Relaxed structures: P63/mmc Ti3AlC2(0001) on R-3m Bi(0001)

9 cells of Ti3AlC2(0001) on 4 of Bi(0001), with [2-1-10] along [1-210]; the film is strained by −1.7% and −1.7% in the plane and +1.0% along its normal. The learned potential PET-MAD placed the film on the substrate, for up to three pairs of terminations. DFT then relaxed up to 6 Å on each side of the interface, with the rest of the substrate held and the rest of the film rigid, and the same atoms of each slab alone.

The interface (18 Al, 24 Bi, 36 C and 54 Ti atoms), relaxed in r2SCAN+rVV10:
132
Lattice="9.0474 0 0 -4.5237 7.8353 0 0 0 43.2" pbc="T T F"
Bi -0.006 2.616 7.283
Bi 4.518 2.616 7.283
Bi -2.268 6.534 7.283
Bi 2.256 6.534 7.283
Bi 4.516 0.007 8.883
Bi 9.04 0.007 8.883
Bi 2.254 3.924 8.883
Bi 6.778 3.924 8.883
Bi 2.259 1.305 11.43
Bi 6.783 1.305 11.43
Bi -0.003 5.223 11.43
Bi 4.521 5.223 11.43
Bi -0.029 2.614 13.09
Bi 4.475 2.634 13.127
Bi 2.244 6.547 13.097
Bi -2.314 6.553 13.061
Bi -2.174 3.918 15.194
Bi 2.22 3.924 15.181
Bi 0.024 7.751 15.194
Bi 2.652 1.504 17.132
Bi 6.333 1.548 17.114
Bi 4.531 4.699 17.141
Bi -0.04 5.232 17.06
Bi 4.483 7.799 17.077
Ti 4.496 0.816 19.508
Ti -0.029 3.442 19.536
Ti 2.982 3.452 19.509
Ti 6.022 3.458 19.514
Ti -1.54 6.061 19.538
Ti 1.486 6.063 19.538
Ti 1.454 0.822 19.573
Ti 7.536 0.823 19.571
Ti 4.496 6.091 19.575
C 1.48 2.583 20.6
C 4.499 2.575 20.564
C 7.518 2.579 20.605
C -0.024 5.187 20.606
C 2.985 5.186 20.601
C 6.009 5.189 20.605
C -1.533 7.797 20.602
C 1.482 7.796 20.602
C 4.496 7.802 20.688
Ti -0.025 1.711 21.929
Ti 2.996 1.708 21.91
Ti 6 1.709 21.91
Ti -1.535 4.316 21.915
Ti 1.486 4.315 21.912
Ti 4.499 4.311 21.91
Ti -3.037 6.928 21.93
Ti -0.025 6.932 21.914
Ti 2.986 6.927 21.929
C 1.486 0.836 23.213
C 4.499 0.835 23.203
C 7.512 0.836 23.213
C -0.024 3.447 23.212
C 2.993 3.445 23.203
C 6.007 3.446 23.204
C -1.53 6.057 23.211
C 1.483 6.057 23.211
C 4.499 6.055 23.213
Ti 1.484 2.575 24.3
Ti 4.5 2.575 24.3
Ti 7.516 2.575 24.3
Ti -0.024 5.187 24.3
Ti 2.992 5.187 24.3
Ti 6.008 5.187 24.3
Ti -1.532 7.799 24.3
Ti 1.484 7.799 24.3
Ti 4.5 7.799 24.3
Al -0.024 1.705 26.594
Al 2.992 1.705 26.594
Al 6.008 1.705 26.594
Al -1.532 4.317 26.594
Al 1.484 4.317 26.594
Al 4.5 4.317 26.594
Al -3.039 6.929 26.594
Al -0.024 6.929 26.594
Al 2.992 6.929 26.594
Ti 1.484 2.576 28.887
Ti 4.5 2.576 28.887
Ti 7.516 2.576 28.887
Ti -0.024 5.187 28.887
Ti 2.992 5.187 28.887
Ti 6.008 5.187 28.887
Ti -1.532 7.799 28.887
Ti 1.484 7.799 28.887
Ti 4.5 7.799 28.887
C 1.484 0.834 29.987
C 4.5 0.834 29.987
C 7.516 0.834 29.987
C -0.024 3.446 29.987
C 2.992 3.446 29.987
C 6.008 3.446 29.987
C -1.532 6.058 29.987
C 1.484 6.058 29.987
C 4.5 6.058 29.987
Ti -0.025 1.705 31.285
Ti 2.99 1.705 31.285
Ti 6.006 1.705 31.285
Ti -1.533 4.316 31.285
Ti 1.482 4.316 31.285
Ti 4.498 4.316 31.285
Ti -3.041 6.928 31.285
Ti -0.025 6.928 31.285
Ti 2.99 6.928 31.285
C 1.483 2.574 32.575
C 4.499 2.574 32.575
C 7.515 2.574 32.575
C -0.025 5.186 32.575
C 2.991 5.186 32.575
C 6.007 5.186 32.575
C -1.533 7.797 32.575
C 1.483 7.797 32.575
C 4.499 7.797 32.575
Ti 1.483 0.833 33.683
Ti 4.499 0.833 33.683
Ti 7.515 0.833 33.683
Ti -0.025 3.445 33.683
Ti 2.991 3.445 33.683
Ti 6.007 3.445 33.683
Ti -1.533 6.057 33.683
Ti 1.483 6.057 33.683
Ti 4.499 6.057 33.683
Al -0.021 1.702 35.937
Al 2.994 1.702 35.937
Al 6.01 1.702 35.937
Al -1.529 4.314 35.937
Al 1.486 4.314 35.937
Al 4.502 4.314 35.937
Al -3.037 6.926 35.937
Al -0.021 6.926 35.937
Al 2.994 6.926 35.937

The strained slab of P63/mmc Ti3AlC2(0001) alone (18 Al, 36 C and 54 Ti atoms), relaxed in r2SCAN+rVV10:
108
Lattice="9.0474 0 0 -4.5237 7.8353 0 0 0 30.24" pbc="T T F"
Ti 1.49 0.824 6.942
Ti 4.506 0.824 6.942
Ti 7.522 0.824 6.942
Ti -0.017 3.436 6.942
Ti 2.998 3.436 6.942
Ti 6.014 3.436 6.942
Ti -1.525 6.047 6.942
Ti 1.49 6.047 6.942
Ti 4.506 6.047 6.941
C 1.488 2.566 7.993
C 4.504 2.567 7.993
C 7.52 2.566 7.993
C -0.02 5.178 7.993
C 2.996 5.178 7.993
C 6.012 5.178 7.993
C -1.528 7.79 7.993
C 1.488 7.79 7.993
C 4.504 7.79 7.993
Ti -0.019 1.696 9.32
Ti 2.996 1.696 9.32
Ti 6.012 1.696 9.32
Ti -1.527 4.307 9.32
Ti 1.488 4.307 9.32
Ti 4.504 4.307 9.32
Ti -3.035 6.919 9.32
Ti -0.019 6.919 9.32
Ti 2.996 6.919 9.32
C 1.49 0.824 10.609
C 4.505 0.824 10.609
C 7.521 0.824 10.609
C -0.018 3.436 10.609
C 2.998 3.436 10.609
C 6.013 3.436 10.609
C -1.526 6.048 10.609
C 1.49 6.048 10.609
C 4.505 6.048 10.609
Ti 1.489 2.566 11.699
Ti 4.505 2.566 11.699
Ti 7.521 2.566 11.699
Ti -0.018 5.177 11.699
Ti 2.997 5.177 11.699
Ti 6.013 5.177 11.699
Ti -1.526 7.789 11.699
Ti 1.489 7.789 11.699
Ti 4.505 7.789 11.699
Al -0.019 1.695 13.992
Al 2.997 1.695 13.992
Al 6.013 1.695 13.992
Al -1.526 4.307 13.992
Al 1.489 4.307 13.992
Al 4.505 4.307 13.992
Al -3.034 6.919 13.992
Al -0.019 6.919 13.992
Al 2.997 6.919 13.992
Ti 1.49 2.566 16.285
Ti 4.505 2.566 16.285
Ti 7.521 2.566 16.285
Ti -0.018 5.178 16.285
Ti 2.997 5.178 16.285
Ti 6.013 5.178 16.285
Ti -1.526 7.789 16.285
Ti 1.489 7.789 16.285
Ti 4.505 7.789 16.285
C 1.489 0.824 17.385
C 4.505 0.824 17.385
C 7.521 0.824 17.385
C -0.019 3.436 17.385
C 2.997 3.436 17.385
C 6.013 3.436 17.385
C -1.526 6.048 17.385
C 1.489 6.048 17.385
C 4.505 6.048 17.385
Ti -0.02 1.695 18.683
Ti 2.996 1.695 18.683
Ti 6.011 1.695 18.683
Ti -1.528 4.307 18.683
Ti 1.488 4.307 18.683
Ti 4.503 4.307 18.683
Ti -3.036 6.918 18.683
Ti -0.02 6.918 18.683
Ti 2.996 6.918 18.683
C 1.489 2.564 19.973
C 4.504 2.564 19.973
C 7.52 2.564 19.973
C -0.019 5.176 19.973
C 2.996 5.176 19.973
C 6.012 5.176 19.973
C -1.527 7.788 19.973
C 1.488 7.788 19.973
C 4.504 7.788 19.973
Ti 1.488 0.823 21.082
Ti 4.504 0.823 21.082
Ti 7.52 0.823 21.082
Ti -0.02 3.435 21.082
Ti 2.996 3.435 21.082
Ti 6.012 3.435 21.082
Ti -1.528 6.047 21.082
Ti 1.488 6.047 21.082
Ti 4.504 6.047 21.082
Al -0.016 1.693 23.336
Al 3 1.693 23.336
Al 6.015 1.693 23.336
Al -1.524 4.304 23.336
Al 1.492 4.304 23.336
Al 4.507 4.304 23.336
Al -3.032 6.916 23.336
Al -0.016 6.916 23.336
Al 3 6.916 23.336

The interface (18 Al, 24 Bi, 36 C and 54 Ti atoms), relaxed in r2SCAN+rVV10:
132
Lattice="9.0474 0 0 -4.5237 7.8353 0 0 0 43.2" pbc="T T F"
Bi -0.006 2.616 7.26
Bi 4.518 2.616 7.26
Bi -2.268 6.534 7.26
Bi 2.256 6.534 7.26
Bi 4.516 0.007 8.861
Bi 9.04 0.007 8.861
Bi 2.254 3.924 8.861
Bi 6.778 3.924 8.861
Bi 2.259 1.305 11.408
Bi 6.783 1.305 11.408
Bi -0.003 5.223 11.408
Bi 4.521 5.223 11.408
Bi -2.304 6.551 13.001
Bi -0.041 2.637 13.068
Bi 4.495 2.623 13.053
Bi 2.216 6.552 13.063
Bi -2.237 3.946 15.288
Bi 2.3 3.897 15.344
Bi -4.456 7.786 15.293
Bi -0.034 7.775 15.291
Bi 6.768 1.296 16.758
Bi 0.037 5.179 17.035
Bi 2.229 1.34 17.054
Bi 4.49 5.223 17.07
Al 0.631 1.241 19.601
Al 3.684 1.24 19.619
Al 6.675 1.286 19.606
Al -0.911 3.91 19.608
Al 2.156 3.894 19.584
Al 5.209 3.892 19.618
Al -2.388 6.505 19.616
Al 0.616 6.541 19.615
Al 3.673 6.538 19.607
Ti 2.145 0.414 21.836
Ti 5.167 0.416 21.831
Ti 8.175 0.414 21.826
Ti 0.637 3.023 21.82
Ti 3.652 3.025 21.826
Ti 6.669 3.02 21.831
Ti -0.871 5.638 21.835
Ti 2.146 5.638 21.821
Ti 5.159 5.636 21.839
C -0.87 2.155 22.933
C 2.145 2.157 22.931
C 5.16 2.155 22.935
C -2.379 4.763 22.935
C 0.639 4.764 22.928
C 3.65 4.764 22.931
C -3.888 7.379 22.935
C -0.868 7.38 22.935
C 2.146 7.377 22.934
Ti 0.637 1.284 24.222
Ti 3.654 1.284 24.223
Ti 6.67 1.283 24.225
Ti -0.869 3.894 24.222
Ti 2.145 3.895 24.22
Ti 5.161 3.894 24.223
Ti -2.378 6.507 24.224
Ti 0.639 6.507 24.223
Ti 3.653 6.507 24.222
C 2.147 0.412 25.519
C 5.163 0.412 25.519
C 8.179 0.412 25.519
C 0.639 3.024 25.519
C 3.655 3.024 25.519
C 6.671 3.024 25.519
C -0.869 5.635 25.519
C 2.147 5.635 25.519
C 5.163 5.635 25.519
Ti -0.869 2.153 26.619
Ti 2.147 2.153 26.619
Ti 5.163 2.153 26.619
Ti -2.377 4.765 26.619
Ti 0.639 4.765 26.619
Ti 3.655 4.765 26.619
Ti -3.885 7.377 26.619
Ti -0.869 7.377 26.619
Ti 2.147 7.377 26.619
Al 0.638 1.282 28.912
Al 3.654 1.282 28.912
Al 6.67 1.282 28.912
Al -0.869 3.894 28.912
Al 2.146 3.894 28.912
Al 5.162 3.894 28.912
Al -2.377 6.506 28.912
Al 0.638 6.506 28.912
Al 3.654 6.506 28.912
Ti -0.869 2.153 31.205
Ti 2.147 2.153 31.205
Ti 5.162 2.153 31.205
Ti -2.377 4.765 31.205
Ti 0.639 4.765 31.205
Ti 3.654 4.765 31.205
Ti -3.885 7.377 31.205
Ti -0.869 7.377 31.205
Ti 2.147 7.377 31.205
C 2.147 0.413 32.299
C 5.163 0.413 32.299
C 8.178 0.413 32.299
C 0.639 3.024 32.299
C 3.655 3.024 32.299
C 6.671 3.024 32.299
C -0.869 5.636 32.299
C 2.147 5.636 32.299
C 5.163 5.636 32.299
Ti 0.636 1.282 33.59
Ti 3.652 1.282 33.59
Ti 6.668 1.282 33.59
Ti -0.872 3.894 33.59
Ti 2.144 3.894 33.59
Ti 5.16 3.894 33.59
Ti -2.379 6.506 33.59
Ti 0.636 6.506 33.59
Ti 3.652 6.506 33.59
C -0.869 2.153 34.913
C 2.147 2.153 34.913
C 5.162 2.153 34.913
C -2.377 4.765 34.913
C 0.639 4.765 34.913
C 3.655 4.765 34.913
C -3.885 7.376 34.913
C -0.869 7.376 34.913
C 2.147 7.376 34.913
Ti 2.145 0.411 35.995
Ti 5.161 0.411 35.995
Ti 8.177 0.411 35.995
Ti 0.637 3.023 35.995
Ti 3.653 3.023 35.995
Ti 6.669 3.023 35.995
Ti -0.871 5.635 35.995
Ti 2.145 5.635 35.995
Ti 5.161 5.635 35.995

The strained slab of P63/mmc Ti3AlC2(0001) alone (18 Al, 36 C and 54 Ti atoms), relaxed in r2SCAN+rVV10:
108
Lattice="9.0474 0 0 -4.5237 7.8353 0 0 0 30.24" pbc="T T F"
Al 0.63 1.282 6.909
Al 3.646 1.282 6.907
Al 6.66 1.283 6.906
Al -0.879 3.895 6.905
Al 2.137 3.896 6.907
Al 5.155 3.894 6.907
Al -2.385 6.507 6.907
Al 0.634 6.504 6.908
Al 3.646 6.506 6.907
Ti 2.135 0.414 9.161
Ti 5.151 0.414 9.16
Ti 8.166 0.414 9.16
Ti 0.627 3.026 9.16
Ti 3.643 3.026 9.16
Ti 6.658 3.025 9.161
Ti -0.881 5.638 9.16
Ti 2.135 5.638 9.161
Ti 5.151 5.638 9.16
C -0.88 2.155 10.268
C 2.136 2.155 10.268
C 5.151 2.154 10.269
C -2.388 4.766 10.268
C 0.628 4.766 10.268
C 3.644 4.766 10.268
C -3.896 7.378 10.269
C -0.88 7.378 10.268
C 2.136 7.378 10.269
Ti 0.628 1.286 11.558
Ti 3.643 1.286 11.558
Ti 6.66 1.285 11.559
Ti -0.881 3.897 11.558
Ti 2.135 3.897 11.558
Ti 5.151 3.897 11.558
Ti -2.388 6.509 11.559
Ti 0.627 6.509 11.559
Ti 3.643 6.509 11.558
C 2.135 0.414 12.859
C 5.151 0.414 12.859
C 8.167 0.414 12.859
C 0.627 3.026 12.859
C 3.643 3.026 12.859
C 6.659 3.026 12.859
C -0.881 5.637 12.859
C 2.135 5.637 12.859
C 5.151 5.637 12.859
Ti -0.881 2.155 13.959
Ti 2.135 2.155 13.959
Ti 5.151 2.155 13.959
Ti -2.389 4.767 13.959
Ti 0.627 4.767 13.959
Ti 3.643 4.767 13.959
Ti -3.897 7.378 13.959
Ti -0.881 7.378 13.959
Ti 2.135 7.378 13.959
Al 0.627 1.284 16.252
Al 3.643 1.284 16.252
Al 6.658 1.284 16.252
Al -0.881 3.896 16.252
Al 2.135 3.896 16.252
Al 5.15 3.896 16.252
Al -2.389 6.508 16.252
Al 0.627 6.508 16.252
Al 3.642 6.508 16.252
Ti -0.881 2.155 18.545
Ti 2.135 2.155 18.545
Ti 5.15 2.155 18.545
Ti -2.389 4.767 18.545
Ti 0.627 4.767 18.545
Ti 3.643 4.767 18.545
Ti -3.897 7.379 18.545
Ti -0.881 7.379 18.545
Ti 2.135 7.379 18.545
C 2.135 0.415 19.639
C 5.151 0.415 19.639
C 8.167 0.415 19.639
C 0.627 3.026 19.639
C 3.643 3.026 19.639
C 6.659 3.026 19.639
C -0.881 5.638 19.639
C 2.135 5.638 19.639
C 5.151 5.638 19.639
Ti 0.625 1.284 20.93
Ti 3.64 1.284 20.93
Ti 6.656 1.284 20.93
Ti -0.883 3.896 20.93
Ti 2.132 3.896 20.93
Ti 5.148 3.896 20.93
Ti -2.391 6.507 20.93
Ti 0.625 6.507 20.93
Ti 3.64 6.507 20.93
C -0.881 2.155 22.253
C 2.135 2.155 22.253
C 5.151 2.155 22.253
C -2.389 4.767 22.253
C 0.627 4.767 22.253
C 3.643 4.767 22.253
C -3.897 7.378 22.253
C -0.881 7.378 22.253
C 2.135 7.378 22.253
Ti 2.133 0.413 23.335
Ti 5.149 0.413 23.335
Ti 8.165 0.413 23.335
Ti 0.625 3.025 23.335
Ti 3.641 3.025 23.335
Ti 6.657 3.025 23.335
Ti -0.883 5.636 23.335
Ti 2.133 5.636 23.335
Ti 5.149 5.636 23.335
